Relaxed structures: amorphous Ti54La46 oxide

A learned potential made each cell by melting and quenching, and DFT then relaxed it at 0 K.

A cell of the glass, with its volume free (La16O62Ti19), relaxed in r2SCAN+rVV10:
97
Lattice="11.0186 0 0 0 11.0186 0 0 0 11.0186" pbc="T T T"
Ti 10.256 10.19 0.411
La 3.757 2.227 0.536
O 6.57 8.994 0.502
Ti 3.615 6.181 0.643
O 4.452 4.508 0.66
O 1.836 6.159 0.791
O 4.497 10.845 0.946
O 1.237 2.829 0.998
O 10.844 8.589 1.048
La 8.699 7.202 1.077
O 4.132 7.971 1.078
O 6.766 5.591 1.193
O 6.934 0.925 1.392
O 8.568 2.754 1.528
O 10.056 5.151 1.687
O 0.164 0.213 1.762
O 8.787 9.959 1.936
Ti 6.997 10.157 1.866
Ti 0.986 1.725 2.426
O 5.353 2.958 2.403
O 3.82 5.896 2.545
O 2.779 1.518 2.573
Ti 5.613 5.099 2.575
Ti 7.008 2.333 2.683
Ti 9.363 3.994 2.858
La 1.327 5.484 2.984
O 10.696 2.803 3.311
O 6.244 9.517 3.344
O 8.783 7.67 3.405
O 7.51 4.04 3.452
La 4.275 8.028 3.58
La 10.754 9.549 3.633
O 6.037 6.436 3.701
O 0.33 7.318 3.809
O 6.874 1.368 4.158
La 4.124 2.064 4.394
O 10.009 4.953 4.363
O 2.143 3.843 4.464
O 3.608 10.368 4.517
O 0.985 0.878 4.633
O 4.708 4.34 4.589
Ti 9.712 6.815 4.741
O 2.697 6.576 4.948
La 7.515 8.986 5.343
O 1.375 9.257 5.517
Ti 3.283 5.028 5.592
O 9.904 8.515 5.641
La 6.702 4.774 5.726
O 8.802 0.054 5.779
La 0.212 3.358 5.824
O 8.097 6.654 5.859
O 5.135 8.478 5.874
Ti 1.879 11.001 5.901
Ti 7.544 1.376 5.986
Ti 4.493 10.215 6.049
O 8.639 2.952 6.073
O 6.114 10.982 6.349
O 3.427 1.086 6.365
O 5.968 2.574 6.425
O 10.872 6.19 6.428
Ti 0.867 7.72 6.588
O 2.233 4.178 6.955
O 4.452 5.53 7.092
O 0.968 0.246 7.513
O 3.286 9.904 7.454
O 2.16 7.157 7.76
O 7.893 9.027 7.84
O 7.88 1.39 8.009
Ti 8.611 3.129 8.044
O 7.64 4.714 7.971
La 9.046 6.786 8.025
O 10.935 8.393 8.046
O 10.386 3.278 8.127
La 4.381 7.771 8.051
La 9.727 10.576 8.093
La 5.135 1.453 8.243
Ti 3.048 4.818 8.506
Ti 2.123 10.588 8.982
O 4.102 3.487 9.123
O 5.544 9.743 9.315
O 1.548 4.997 9.463
O 6.912 7.122 9.473
O 3.038 0.908 9.583
Ti 7.208 8.888 9.578
O 3.995 6.215 9.774
O 2.972 9.123 9.915
O 8.487 3.392 10.017
La 6.186 4.749 10.021
La 1.001 7.54 10.028
O 0.502 10.3 9.998
O 9.986 6.266 10.156
O 6.17 2.217 10.311
O 8.956 9.083 10.263
O 9.139 0.635 10.465
La 10.807 4.05 10.525
Ti 7.916 1.866 10.951
Ti 4.565 9.435 11.011

A cell of the glass, with its volume free (La16O62Ti19), relaxed in r2SCAN+rVV10:
97
Lattice="10.998 0 0 0 10.998 0 0 0 10.998" pbc="T T T"
O 3.965 9.244 0.055
O 2.745 1.856 0.168
Ti 1.088 2.895 0.192
O 1.292 9.98 0.171
O 10.172 3.566 0.417
O 6.685 2.9 0.488
O 4.621 5.213 0.504
O 1.825 7.23 0.475
O 9.093 6.841 0.585
O 8.786 1.441 1.223
La 7.015 5.45 1.159
O 3.963 0.326 1.57
La 6.458 0.633 1.657
O 1.229 2.885 2.012
La 2.707 5.416 2.059
La 2.636 9.227 2.103
O 9.716 9.635 2.117
Ti 2.723 1.556 2.258
O 4.217 7.306 2.294
O 7.098 7.56 2.349
O 1.497 0.304 2.634
O 3.678 3.303 2.718
La 10.041 3.298 2.985
O 8.534 5.155 2.993
La 9.813 7.422 3.104
Ti 5.622 8.009 3.196
O 5.351 9.887 3.221
O 6.156 2.15 3.336
O 0.359 5.322 3.342
O 1.164 8.092 3.504
Ti 9.52 10.705 3.589
O 7.739 0.123 3.793
O 3.465 1.14 4.031
O 10.408 1.225 4.002
Ti 4.636 2.828 4.211
O 3.111 9.488 4.47
O 2.647 6.066 4.583
O 5.446 4.396 4.725
O 5.773 7.169 4.794
Ti 4.614 10.6 4.834
O 8.347 2.939 4.948
O 10.158 9.695 4.886
Ti 7.252 1.473 4.96
La 1.324 0.277 5.057
La 7.541 5.264 5.097
Ti 1.001 5.375 5.089
Ti 2.016 8.031 5.171
O 8.404 7.575 5.264
O 5.416 1.39 5.552
O 0.353 3.698 5.621
O 0.268 6.904 5.69
O 3.461 3.131 5.897
O 5.837 9.745 5.863
Ti 6.932 8.206 6.195
La 4.289 5.632 6.394
O 3.5 7.834 6.429
O 1.38 9.254 6.424
O 3.511 0.012 6.58
O 7.89 0.89 6.57
O 0.719 1.54 7.018
O 2.027 5.192 7.017
Ti 4.028 1.799 7.061
O 6.525 6.674 7.148
La 10.135 8.537 7.092
La 9.376 2.543 7.191
Ti 1.445 3.53 7.285
O 7.924 4.405 7.315
O 7.907 9.076 7.473
Ti 3.346 9.25 7.645
O 5.395 2.047 8.131
O 2.732 2.522 8.331
O 0.043 3.873 8.382
O 4.919 9.118 8.42
La 6.743 10.878 8.439
O 10.846 10.459 8.537
Ti 1.118 0.687 8.635
Ti 7.22 5.508 8.564
O 5.341 5.074 8.742
O 8.832 6.714 8.672
O 2.451 8.046 8.853
O 2.719 10.779 8.997
O 8.455 1.585 9.427
O 10.555 8.131 9.821
O 0.352 1.549 10.038
O 8.133 4.52 10.046
La 10.529 5.488 10.025
La 4.588 3.248 10.129
La 4.413 7.161 10.134
O 6.757 6.953 10.204
Ti 8.405 7.812 10.185
Ti 1.298 8.442 10.243
O 8.008 9.607 10.33
O 5.329 0.627 10.372
Ti 3.697 10.987 10.677
Ti 8.411 2.716 10.819
O 1.754 4.479 10.766
La 9.983 10.73 10.963

A cell of the glass, with its volume free (La16O62Ti19), relaxed in r2SCAN+rVV10:
97
Lattice="10.8884 0 0 0 10.8884 0 0 0 10.8884" pbc="T T T"
O 3.553 3.803 0.103
La 9.712 6.41 0.102
La 4.304 9.982 0.42
O 2.428 6.488 0.551
Ti 6.243 6.687 0.694
O 10.222 10.661 0.68
Ti 2.094 4.535 0.787
Ti 1.902 1.105 1.028
O 1.903 10.067 0.957
O 6.792 2.113 1.174
O 6.457 4.925 1.245
O 1.131 2.859 1.266
O 3.605 1.234 1.471
Ti 8.087 3.899 1.553
O 7.555 7.662 1.664
O 10.846 8.016 1.745
O 9.41 2.438 1.834
O 5.035 7.2 2.034
O 6.691 10.14 2.001
La 4.911 3.394 2.204
O 9.116 5.231 2.167
Ti 0.109 9.793 2.175
O 2.762 4.843 2.471
La 2.554 7.457 2.747
O 1.026 0.837 2.755
O 4.284 9.399 2.815
Ti 6.08 8.657 2.87
Ti 0.029 2.413 2.95
La 7.941 0.919 3.275
O 7.284 3.328 3.315
O 9.587 9.914 3.341
La 9.402 7.213 3.683
O 1.398 9.42 3.776
O 0.874 3.68 3.891
La 3.231 0.032 4.107
O 3.476 2.358 4.065
O 0.789 6.583 4.086
Ti 2.753 4.038 4.331
O 7.128 6.288 4.256
O 9.982 1.783 4.431
O 4.606 4.603 4.427
O 5.869 0.89 4.598
Ti 7.709 4.623 4.608
O 6.389 8.926 4.65
O 9.359 5.045 5.138
O 3.067 7.27 5.109
La 10.747 10.521 5.531
La 5.232 6.549 5.738
Ti 1.272 7.288 5.674
O 10.352 8.187 5.693
O 8.213 10.752 5.834
Ti 6.282 10.602 5.873
O 2.488 3.961 6.037
La 0.01 3.496 6.103
O 6.931 3.945 6.074
La 4.896 2.781 6.209
O 4.362 10.239 6.183
O 1.425 1.319 6.567
O 0.83 5.932 6.816
O 1.764 8.95 6.896
O 6.475 0.934 7.3
O 7.095 6.75 7.373
O 9.064 2.389 7.482
O 5.047 4.85 7.556
La 9.167 7.862 7.647
Ti 3.376 9.422 7.566
Ti 8.396 0.757 7.653
O 4.666 7.968 7.737
O 9.918 10.503 7.863
Ti 2.065 1.773 8.222
O 3.611 2.706 8.265
La 7.603 4.597 8.298
O 0.814 3.301 8.394
O 7.271 9.167 8.444
O 2.917 0.037 8.456
Ti 0.766 5.403 8.632
O 9.759 5.57 8.554
O 2.682 5.282 8.822
Ti 6.207 7.737 8.793
Ti 4.326 4.334 9.109
O 1.018 7.116 9.293
O 5.938 3.331 9.505
O 8.262 1.084 9.648
O 3.081 8.708 9.595
La 0.763 9.641 9.668
Ti 2.998 6.887 9.79
O 9.636 8.446 9.858
O 1.385 1.204 10.04
O 4.777 6.134 9.97
O 7.419 6.552 9.951
O 5.758 0.359 10.175
La 10.28 2.518 10.246
Ti 6.661 1.839 10.282
O 8.501 3.949 10.626
O 0.511 4.784 10.587
O 5.863 8.422 10.567
La 7.969 9.742 10.799
